Relaxed structures: F-43m CdTe(110) on Fm-3m ThO2(110)

3 cells of CdTe(110) on 4 of ThO2(110), with [1-1-2] along [1-10]; the film is strained by −1.1% and −1.1% in the plane and +1.2% along its normal. The learned potential PET-MAD placed the film on the substrate, for up to three pairs of terminations. DFT then relaxed up to 6 Å on each side of the interface, with the rest of the substrate held and the rest of the film rigid, and the same atoms of each slab alone.

The interface (30 Cd, 80 O, 30 Te and 40 Th atoms), relaxed in r2SCAN+rVV10:
180
Lattice="7.9049 0 0 0 11.1792 0 0 0 56" pbc="T T F"
O 0 1.472 7.105
O 3.953 1.472 7.105
O 0 4.104 7.108
O 3.953 4.104 7.108
O 0 7.061 7.105
O 3.953 7.061 7.105
O 0 9.694 7.108
O 3.953 9.694 7.108
Th 1.982 2.789 7.212
Th 5.934 2.789 7.212
Th 1.982 8.378 7.212
Th 5.934 8.378 7.212
Th 0.002 5.585 8.882
Th 3.954 5.585 8.882
Th 0.002 11.175 8.882
Th 3.954 11.175 8.882
O 1.979 1.411 9.007
O 5.931 1.411 9.007
O 1.977 4.168 9.008
O 5.929 4.168 9.008
O 1.979 7 9.007
O 5.931 7 9.007
O 1.977 9.758 9.008
O 5.929 9.758 9.008
O 3.951 1.395 10.982
O 7.904 1.395 10.982
Th 1.978 2.793 11.001
Th 5.93 2.793 11.001
O -0.001 4.188 10.98
O 3.952 4.188 10.98
O 3.951 6.985 10.982
O 7.904 6.985 10.982
Th 1.978 8.383 11.001
Th 5.93 8.383 11.001
O -0.001 9.777 10.98
O 3.952 9.777 10.98
Th 0 0 12.951
Th 3.952 0 12.951
O 1.976 1.397 12.951
O 5.929 1.397 12.951
O 1.976 4.192 12.951
O 5.929 4.192 12.951
Th 0 5.59 12.951
Th 3.952 5.59 12.951
O 1.976 6.987 12.951
O 5.929 6.987 12.951
O 1.976 9.782 12.951
O 5.929 9.782 12.951
O 0 1.397 14.927
O 3.952 1.397 14.927
Th 1.976 2.795 14.927
Th 5.929 2.795 14.927
O 0 4.192 14.927
O 3.952 4.192 14.927
O 0 6.987 14.927
O 3.952 6.987 14.927
Th 1.976 8.384 14.927
Th 5.929 8.384 14.927
O 0 9.782 14.927
O 3.952 9.782 14.927
Th 0 0 16.904
Th 3.952 0 16.904
O 1.976 1.397 16.904
O 5.929 1.397 16.904
O 1.976 4.192 16.904
O 5.929 4.192 16.904
Th 0 5.59 16.904
Th 3.952 5.59 16.904
O 1.976 6.987 16.904
O 5.929 6.987 16.904
O 1.976 9.782 16.904
O 5.929 9.782 16.904
O 0 1.397 18.88
O 3.952 1.397 18.88
Th 1.976 2.795 18.88
Th 5.929 2.795 18.88
O 0 4.192 18.88
O 3.952 4.192 18.88
O 0 6.987 18.88
O 3.952 6.987 18.88
Th 1.976 8.384 18.88
Th 5.929 8.384 18.88
O 0 9.782 18.88
O 3.952 9.782 18.88
Th 3.957 0.001 20.824
Th 7.895 -0.001 20.819
O 5.927 1.396 20.83
O 1.976 4.193 20.828
Th 0.002 5.597 20.843
Th 3.946 5.596 20.834
O 5.932 6.982 20.837
O 1.972 9.79 20.839
O 5.927 9.786 20.846
O 1.974 1.41 20.874
O 5.928 4.195 20.901
O 1.967 6.983 20.86
O 3.977 1.399 22.813
O 7.874 1.392 22.805
O 3.977 6.995 22.802
O 7.861 6.991 22.849
O 3.949 9.805 22.809
O 7.897 9.807 22.817
Th 1.966 2.767 22.873
Th 5.931 2.794 22.913
O 0.117 4.238 22.89
O 3.84 4.218 22.887
Th 1.974 8.396 22.897
Th 5.916 8.407 22.901
O 1.958 1.336 24.627
O 5.949 4.354 24.572
O 1.987 6.858 24.644
Th 7.901 11.175 24.646
Th 3.953 0.008 24.657
Th 3.986 5.639 24.671
Th 7.863 5.649 24.708
O 1.976 9.871 24.691
O 5.914 9.89 24.713
O 5.938 1.347 24.752
O 5.879 6.965 24.792
O 1.914 4.248 25.211
Cd 2.269 3.583 27.232
Te 7.711 8.28 27.504
Te 2.4 0.817 27.693
Te 4.953 4.602 27.757
Cd 5.256 7.298 28.251
Cd 0.029 10.829 28.502
Te 1.103 4.578 29.835
Cd 0.869 7.379 29.982
Cd 3.572 0.054 30.079
Te 6.202 1.023 30.103
Cd 6.325 3.878 30.083
Te 3.527 8.426 30.094
Cd 7.517 0.036 32.369
Te 2.271 0.948 32.368
Cd 2.247 3.762 32.369
Te 4.906 4.675 32.368
Cd 4.882 7.489 32.369
Te 7.541 8.401 32.368
Cd 3.564 0.036 34.706
Te 6.224 0.948 34.704
Cd 6.199 3.762 34.706
Te 0.954 4.675 34.704
Cd 0.929 7.489 34.706
Te 3.589 8.401 34.704
Cd 7.517 0.036 37.042
Te 2.271 0.948 37.041
Cd 2.247 3.762 37.042
Te 4.906 4.675 37.041
Cd 4.882 7.489 37.042
Te 7.541 8.401 37.041
Cd 3.564 0.036 39.378
Te 6.224 0.948 39.377
Cd 6.199 3.762 39.378
Te 0.954 4.675 39.377
Cd 0.929 7.489 39.378
Te 3.589 8.401 39.377
Cd 7.517 0.036 41.715
Te 2.271 0.948 41.713
Cd 2.247 3.762 41.715
Te 4.906 4.675 41.713
Cd 4.882 7.489 41.715
Te 7.541 8.401 41.713
Te 6.224 0.948 44.049
Te 0.954 4.675 44.049
Te 3.589 8.401 44.049
Cd 3.564 0.036 44.051
Cd 6.199 3.762 44.051
Cd 0.929 7.489 44.051
Te 2.222 0.983 46.331
Te 4.857 4.709 46.331
Te 7.491 8.435 46.331
Cd 7.452 0.082 46.473
Cd 2.182 3.808 46.473
Cd 4.817 7.534 46.473
Cd 6.591 3.49 48.106
Cd 1.321 7.216 48.106
Cd 3.956 10.943 48.106
Te 6.356 0.86 48.932
Te 1.086 4.586 48.932
Te 3.721 8.313 48.932

The strained slab of F-43m CdTe(110) alone (30 Cd and 30 Te atoms), relaxed in r2SCAN+rVV10:
60
Lattice="7.9049 0 0 0 11.1792 0 0 0 34.56" pbc="T T F"
Te 2.306 0.923 6.558
Te 4.941 4.649 6.558
Te 7.576 8.375 6.559
Cd 2.541 3.553 7.384
Cd 5.176 7.279 7.384
Cd 7.81 11.005 7.384
Cd 3.402 0.144 9.016
Cd 6.037 3.87 9.015
Cd 0.767 7.596 9.016
Te 6.076 1.046 9.159
Te 0.807 4.771 9.16
Te 3.44 8.498 9.16
Cd 7.418 0.099 11.439
Te 2.173 1.011 11.438
Cd 2.148 3.826 11.439
Te 4.808 4.738 11.438
Cd 4.783 7.552 11.439
Te 7.443 8.464 11.438
Cd 3.466 0.099 13.776
Te 6.125 1.011 13.774
Cd 6.101 3.826 13.776
Te 0.855 4.738 13.774
Cd 0.831 7.552 13.776
Te 3.49 8.464 13.774
Cd 7.418 0.099 16.112
Te 2.173 1.011 16.11
Cd 2.148 3.826 16.112
Te 4.808 4.738 16.11
Cd 4.783 7.552 16.112
Te 7.443 8.464 16.11
Cd 3.466 0.099 18.448
Te 6.125 1.011 18.447
Cd 6.101 3.826 18.448
Te 0.855 4.738 18.447
Cd 0.831 7.552 18.448
Te 3.49 8.464 18.447
Cd 7.418 0.099 20.785
Te 2.173 1.011 20.783
Cd 2.148 3.826 20.785
Te 4.808 4.738 20.783
Cd 4.783 7.552 20.785
Te 7.443 8.464 20.783
Cd 3.466 0.099 23.121
Te 6.125 1.011 23.119
Cd 6.101 3.826 23.121
Te 0.855 4.738 23.119
Cd 0.831 7.552 23.121
Te 3.49 8.464 23.119
Te 2.123 1.046 25.401
Te 4.758 4.772 25.401
Te 7.393 8.499 25.401
Cd 7.353 0.145 25.543
Cd 2.083 3.871 25.543
Cd 4.718 7.598 25.543
Cd 6.492 3.553 27.176
Cd 1.222 7.28 27.176
Cd 3.857 11.006 27.176
Te 6.258 0.923 28.002
Te 0.988 4.65 28.002
Te 3.623 8.376 28.002
